Relaxed surfaces of TiBe2O4 (R-3)

Miller indices refer to the conventional cell with roughly a = 13.0 Å, c = 8.6 Å. A slab's termination, or an adsorbate's site, needn't be the most stable one. Unless it was free, the lattice is the bulk crystal's, which may come from another functional.

A (21-31) slab (36 Be, 72 O and 18 Ti atoms), relaxed in r2SCAN:
126
Lattice="7.9542 0 0 0.7146 13.6804 0 0 0 25.6977" pbc="T T F"
O 1.849 1.872 7.306
O 4.905 7.736 7.593
O 7.779 11.909 7.617
O 4.439 2.506 7.814
O 2.062 6.959 7.849
O 7.25 3.153 7.929
Be 1.053 12.733 7.931
Be 3.196 1.641 7.953
O 7.535 8.032 7.98
Be 6.111 8.568 7.982
Be 1.826 5.519 8.121
O 2.437 11.965 8.099
Ti 0.559 2.054 8.493
Be 7.109 4.488 8.603
Ti 3.496 7.775 8.612
Be 2.216 10.497 8.645
O 2.732 4.484 8.758
O 5.943 9.918 8.762
O 0.186 0.247 8.901
O 0.454 5.317 8.95
Ti 4.411 3.748 9.012
O 3.4 9.627 8.979
O 5.774 5.016 9.143
Ti 7.319 11.077 9.08
O 3.166 0.803 9.314
Ti 8.152 7.195 9.357
O 0.938 10.172 9.409
Ti 3.242 12.794 9.56
Be 4.707 10.143 9.77
Be 1.622 4.381 9.966
O 1.064 2.921 10.083
O 3.958 6.793 10.099
O 4.644 11.78 10.124
Be 5.416 6.115 10.33
Be 8.512 13.406 10.443
O 6.659 7.194 10.491
O 1.575 7.858 10.468
O 7.242 12.348 10.461
O 4.276 2.915 10.657
Be 3.614 1.439 10.781
Be 1.173 9.391 10.842
O 1.962 12.6 10.812
Be 2.701 6.795 11.141
O 4.985 9.281 11.141
O 2.026 5.284 11.243
Be 5.745 12.473 11.156
O 7.611 1.02 11.399
O 4.69 0.376 11.469
Be 0.884 2.138 11.484
Be 6.387 8.45 11.508
O 7.636 9.506 11.534
O 2.31 1.391 11.78
O 5.214 5.27 11.75
O 2.26 10.137 11.816
Be 4.732 3.725 12.016
Be 2.142 11.744 12.181
Ti 6.086 1.167 12.386
Ti 3.696 9.168 12.426
O 3.207 7.401 12.617
O 5.841 11.641 12.566
O 5.979 2.948 12.705
O 0.628 3.268 12.651
Ti 7.437 10.821 12.803
Ti 1.947 4.484 12.894
O 0.801 12.037 13.047
O 3.404 12.357 12.992
O 3.542 3.664 13.131
O 6.176 7.904 13.081
Ti 2.583 0.457 13.311
Ti 5.687 6.137 13.272
Be 7.241 3.561 13.516
Be 4.651 11.58 13.682
O 6.359 0.233 13.918
O 7.124 5.168 13.882
O 4.17 10.035 13.948
O 3.979 1.249 14.229
O 1.748 5.799 14.163
Be 2.996 6.855 14.19
Be 8.499 13.167 14.214
O 1.058 0.605 14.298
Be 3.638 2.832 14.542
O 7.358 10.021 14.455
O 4.398 6.024 14.557
Be 6.683 8.51 14.557
Be 5.055 0.186 14.917
O 7.421 2.705 14.885
Be 8.21 5.914 14.855
O 5.108 12.39 15.041
O 2.142 2.957 15.237
O 7.808 7.447 15.23
O 2.724 8.111 15.207
Be 0.871 1.899 15.255
Be 3.967 9.19 15.368
O 4.74 3.525 15.574
O 5.426 8.512 15.599
O 8.32 12.384 15.614
Be 7.761 10.924 15.732
Be 4.676 5.162 15.928
Ti 6.141 2.511 16.137
O 0.491 5.133 16.289
Ti 1.231 8.11 16.341
O 5.503 0.822 16.383
Ti 2.064 4.228 16.618
O 3.61 10.289 16.554
O 5.983 5.678 16.718
O 0.975 9.988 16.748
Ti 4.973 11.557 16.686
O 0.529 1.377 16.796
O 3.441 5.387 16.936
O 6.652 10.821 16.939
Be 7.167 4.808 17.052
Ti 5.887 7.53 17.086
Be 2.274 10.817 17.095
Ti 0.87 13.251 17.205
O 6.947 3.34 17.599
Be 7.557 9.786 17.577
Be 3.272 6.737 17.716
O 1.848 7.273 17.717
Be 6.187 13.664 17.745
Be 0.376 2.572 17.766
O 7.322 8.346 17.848
O 2.133 12.152 17.769
O 4.945 12.799 17.884
O 1.604 3.396 18.08
O 4.479 7.569 18.105
O 7.535 13.433 18.392

A (11-20) slab (24 Be, 48 O and 12 Ti atoms), relaxed in r2SCAN:
84
Lattice="7.9542 0 0 3.1278 8.0532 0 0 0 28.1725" pbc="T T F"
O 6.853 1.606 7.535
O 3.044 4.351 7.796
O 1.98 1.41 7.86
Ti 2.587 2.855 8.632
Be 3.313 5.288 8.919
Be 1.551 0.523 9.001
Ti 6.635 1.376 9.118
Be 8.705 6.589 9.447
O 5.311 0.015 9.462
O 4.022 2.308 9.741
O 7.556 5.535 9.651
O 10.172 6.098 9.672
O 0.284 0.606 9.837
O 5.855 7.854 9.782
O 9.26 3.382 9.911
O 4.551 5.037 9.905
O 6.537 3.099 10.084
Be 7.827 4.006 10.069
Be 4.085 0.731 10.167
Ti 5.96 6.153 10.346
Be 4.968 3.432 10.388
Be 0.438 0.601 11.431
Be 1.514 3.279 11.507
Ti 2.591 5.983 11.491
O 4.249 0.641 11.822
O 6.905 1.012 12.037
O 1.537 1.713 12.006
O 5.039 3.409 12.035
O 8.038 4.026 11.966
O 3.953 7.104 11.983
O 2.668 4.277 12.067
O 6.306 6.017 12.113
O 8.976 6.573 12.206
Ti 6.694 2.794 12.406
Be 5.636 0.116 12.514
Be 7.775 5.511 12.622
Ti 2.966 1.145 12.999
Be 3.912 3.903 13.064
Be 5.07 6.494 13.091
O 4.392 5.239 13.911
O 3.42 2.631 13.952
O 5.621 7.735 14.018
O 5.461 0.318 14.154
O 7.662 5.422 14.22
O 6.69 2.814 14.262
Be 6.012 1.559 15.081
Be 7.17 4.15 15.109
Ti 8.116 6.908 15.173
Be 3.307 2.542 15.55
Be 5.446 7.938 15.659
Ti 4.388 5.259 15.767
O 2.106 1.48 15.967
O 4.776 2.036 16.06
O 8.414 3.776 16.106
O 6.043 4.644 16.137
O 4.177 7.041 16.135
O 7.129 0.949 16.19
O 3.044 4.027 16.207
O 9.545 6.34 16.166
O 6.833 7.412 16.35
Ti 8.491 2.07 16.682
Be 9.568 4.774 16.666
Be 10.644 7.452 16.742
Ti 5.122 1.9 17.826
Be 6.114 4.622 17.785
Be 6.997 7.322 18.006
Be 3.255 4.047 18.103
O 4.545 4.954 18.088
O 6.531 3.017 18.268
O 1.821 4.671 18.261
O 10.797 7.447 18.336
O 5.227 0.2 18.39
O 7.06 5.746 18.432
O 0.91 1.955 18.5
O 3.526 2.518 18.521
Be 2.377 1.464 18.725
O 5.771 8.038 18.71
Ti 4.447 6.677 19.054
Be 9.53 7.53 19.171
Be 7.769 2.765 19.254
Ti 8.495 5.198 19.541
O 9.102 6.643 20.312
O 8.038 3.702 20.376
O 4.229 6.447 20.637

A (3-1-21) slab (36 Be, 72 O and 18 Ti atoms), relaxed in r2SCAN:
126
Lattice="7.9542 0 0 -0.7146 13.6804 0 0 0 26.1954" pbc="T T F"
O 5.233 3.798 7.403
O -0.038 8.519 7.44
O -0.586 13.528 7.544
O 2.811 8.16 7.795
Be -0.049 9.899 7.787
Be 7.645 1.264 7.985
Be 4.936 5.14 7.953
O 0.613 2.451 8.228
O 3.501 1.628 8.492
Ti 1.251 7.758 8.458
Ti 4.979 2.537 8.64
O 6.039 6.104 8.628
O 3.639 5.58 8.741
Be 3.677 9.085 8.653
O 3.561 10.605 8.673
O 0.356 10.882 8.769
O 6.356 1.268 8.869
O 0.919 5.955 8.892
Ti -0.165 12.674 8.985
Be 7.394 5.466 9.07
Be 3.247 0.601 9.586
Be 2.288 5.378 9.618
O 4.536 8.387 9.788
O 1.105 13.637 9.835
Ti 0.637 3.014 9.876
Ti 4.694 6.574 9.874
O 7.229 4.251 9.997
O 3.773 13.334 9.993
Be 6.041 0.217 10.056
O 1.297 8.685 10.087
O 6.341 12.611 10.109
Ti 3.608 11.485 10.182
O 4.793 3.328 10.32
O 2.181 3.945 10.305
Be 0.861 10.258 10.285
O 2.688 6.467 10.938
Be 5.975 4.138 11.037
O 1.975 11.181 10.971
Be 3.391 3.119 11.057
O 4.932 10.603 11.109
O 0.457 1.753 11.213
Be 1.613 0.666 11.293
O 3.075 1.491 11.256
O 5.397 5.695 11.333
Be 4.677 9.046 11.287
O -0.432 10.372 11.267
Be 6.279 11.455 11.28
Be 2.01 7.958 11.371
O 5.996 0.953 11.529
O 3.232 8.822 12.039
O 5.853 8.199 12.094
Ti 4.39 0.615 12.248
Be 7.14 1.861 12.211
O 6.613 3.421 12.381
Be 1.894 11.905 12.442
Ti 7.406 9.063 12.517
O 0.861 13.196 12.494
O 3.519 3.762 12.557
Ti 2.995 5.485 12.561
Be 5.64 6.67 12.648
O 0.856 7.845 12.579
O 6.156 12.155 12.742
O 3.443 12.501 12.692
O 6.925 6.124 13.503
O 4.212 6.47 13.453
Be 4.727 11.955 13.547
O 7.563 1.183 13.639
O 1.557 10.781 13.616
Ti -0.582 13.14 13.635
O 1.552 5.429 13.701
Ti 2.962 9.562 13.679
O 4.469 1.524 13.815
Be 0.519 6.72 13.753
Ti 6.692 4.33 13.947
Be 3.942 3.083 13.984
O 4.514 10.426 14.101
O 7.135 9.804 14.156
O 5.086 3.992 14.667
Be 0.403 10.667 14.824
O 0.053 3.454 14.94
Be 1.514 4.279 14.903
Be 4.089 7.17 14.915
O 2.845 8.253 14.928
Be 5.691 9.579 14.908
O 4.97 12.931 14.862
O 2.671 3.192 14.982
Be 7.691 1.825 15.138
O 5.435 8.022 15.086
Be 5.107 0.807 15.159
O 0.438 7.444 15.224
O -0.275 12.159 15.257
O 0.946 0.999 15.89
O 6.288 1.617 15.875
Be 1.552 8.367 15.91
Ti 6.759 7.141 16.013
Be 5.041 4.728 16.139
O 4.026 6.015 16.086
O 1.117 9.94 16.108
O 3.853 0.694 16.199
O 6.594 5.291 16.202
Ti 2.491 1.931 16.319
Ti 5.674 12.051 16.321
O 1.308 4.988 16.36
O 5.832 10.239 16.408
Be -0.119 4.344 16.609
Be 0.126 13.247 16.577
Be 2.973 13.159 17.125
Ti 2.578 5.952 17.211
O 4.726 3.677 17.326
O 1.495 12.67 17.304
O 2.057 7.743 17.426
O 6.806 8.021 17.522
Be 6.691 9.54 17.542
O 6.729 13.045 17.454
Ti 6.103 2.407 17.556
O 4.329 12.521 17.568
O 7.581 3.317 17.704
Ti 1.162 10.867 17.737
O 2.514 2.494 17.967
Be 3.437 3.68 18.21
Be 5.431 13.485 18.242
Be 2.462 8.727 18.409
O -0.397 10.465 18.4
O 2.999 5.098 18.651
O 5.849 1.147 18.792
O 2.451 10.106 18.756

A (10-10) slab (36 Be, 72 O and 18 Ti atoms), relaxed in r2SCAN:
126
Lattice="8.6393 0 0 0 12.8424 0 0 0 27.8334" pbc="T T F"
O 1.772 10.861 7.596
O 4.971 1.947 7.762
O 8.089 2.095 7.782
Ti 6.525 1.613 8.462
Be 3.976 1.322 8.733
O 3.829 12.608 8.677
Be 0.42 1.645 8.823
Ti 2.111 11.758 8.893
O 6.535 12.589 8.883
O 3.988 4.606 8.959
O 6.376 8.615 9.128
Be 5.146 11.913 9.057
O 0.866 8.529 9.233
O 0.58 0.126 9.266
Be 7.859 12.153 9.613
Ti 7.941 8.942 9.893
O 3.558 1.975 10.067
O 0.768 2.439 10.114
Be 5.38 9.194 10.075
O 5.031 10.721 10.084
Be 1.856 9.122 10.206
O 6.522 2.198 10.262
O 7.956 10.773 10.342
Ti 3.703 3.865 10.368
O 2.218 10.594 10.388
Be 0.698 3.853 10.733
Be 6.572 3.548 11.024
O 2.028 4.466 11.112
O 7.922 4.354 11.221
O 7.791 0.142 11.449
Ti 0.767 1.053 11.368
Be 3.599 1.129 11.431
O 2.306 0.098 11.525
Be 6.48 1.138 11.5
O 2.097 8.3 11.525
O 5.157 8.535 11.511
O 5.042 0.315 11.601
O 5.251 4.166 11.56
O 7.919 8.148 11.603
Be 2.157 11.3 11.835
Ti 5.011 11.351 11.837
Be 7.949 11.347 11.857
Be 0.715 7.833 12.311
Ti 3.635 7.927 12.394
Be 6.513 7.997 12.361
Be 2.19 5.283 12.455
O 3.631 6.113 12.49
O 0.874 6.243 12.572
O 0.724 11.064 12.647
O 3.463 2.163 12.722
Be 5.032 5.306 12.702
Ti 7.918 5.44 12.739
O 3.499 10.84 12.719
O 6.571 10.992 12.68
O 6.639 2.128 12.798
O 6.311 6.385 12.804
O 0.72 2.092 12.902
Be 2.138 2.621 13.564
Ti 5.03 2.645 13.551
Be 7.955 2.538 13.666
O 2.152 4.254 13.753
O 0.747 8.467 13.787
O 6.478 8.709 13.843
O 7.921 4.133 13.99
O 5.013 4.376 14.047
O 3.607 8.588 14.081
Be 6.444 10.304 14.167
Ti 0.73 10.197 14.282
Be 3.621 10.221 14.27
O 5.04 10.75 14.931
O 8.088 6.457 15.03
O 7.76 10.714 15.035
O 2.26 2.002 15.114
Ti 6.48 7.402 15.094
Be 0.727 7.536 15.132
O 2.296 10.68 15.112
O 5.036 1.779 15.187
O 7.828 1.85 15.153
O 4.885 6.599 15.261
O 2.128 6.73 15.343
Ti 2.125 4.915 15.439
Be 3.57 7.559 15.379
Be 7.886 4.846 15.473
Be 5.044 5.009 15.523
Ti 0.748 1.492 15.996
Be 3.602 1.542 15.998
Be 6.45 1.496 15.976
O 6.48 4.694 16.23
O 0.718 12.528 16.232
O 0.603 4.307 16.322
O 3.663 4.542 16.308
O 0.508 8.677 16.274
Be 7.919 11.704 16.334
O 3.454 12.745 16.308
Be 2.161 11.714 16.402
O 6.607 12.701 16.384
Ti 4.992 11.789 16.466
O 6.477 8.489 16.613
O 3.732 8.377 16.721
Be 7.827 9.294 16.809
Be 5.061 8.989 17.101
O 3.541 2.248 17.446
O 6.443 2.07 17.491
Ti 2.057 8.977 17.465
Be 3.903 3.72 17.627
O 7.877 10.644 17.571
O 0.728 2.122 17.749
O 4.992 10.404 17.72
Be 0.379 3.648 17.758
O 2.201 10.868 17.767
Ti 6.458 3.9 17.941
Be 6.54 0.69 18.221
O 4.893 4.314 18.601
O 5.179 12.716 18.567
O 8.022 4.228 18.705
Be 0.613 0.929 18.776
Ti 3.649 1.084 18.94
O 1.772 8.237 18.874
O 7.864 0.254 18.95
Be 5.34 11.197 19.01
Be 1.784 11.52 19.101
O 1.93 0.235 19.157
Ti 7.873 11.23 19.372
O 6.31 10.748 20.051
O 0.788 10.895 20.071
O 3.987 1.981 20.238
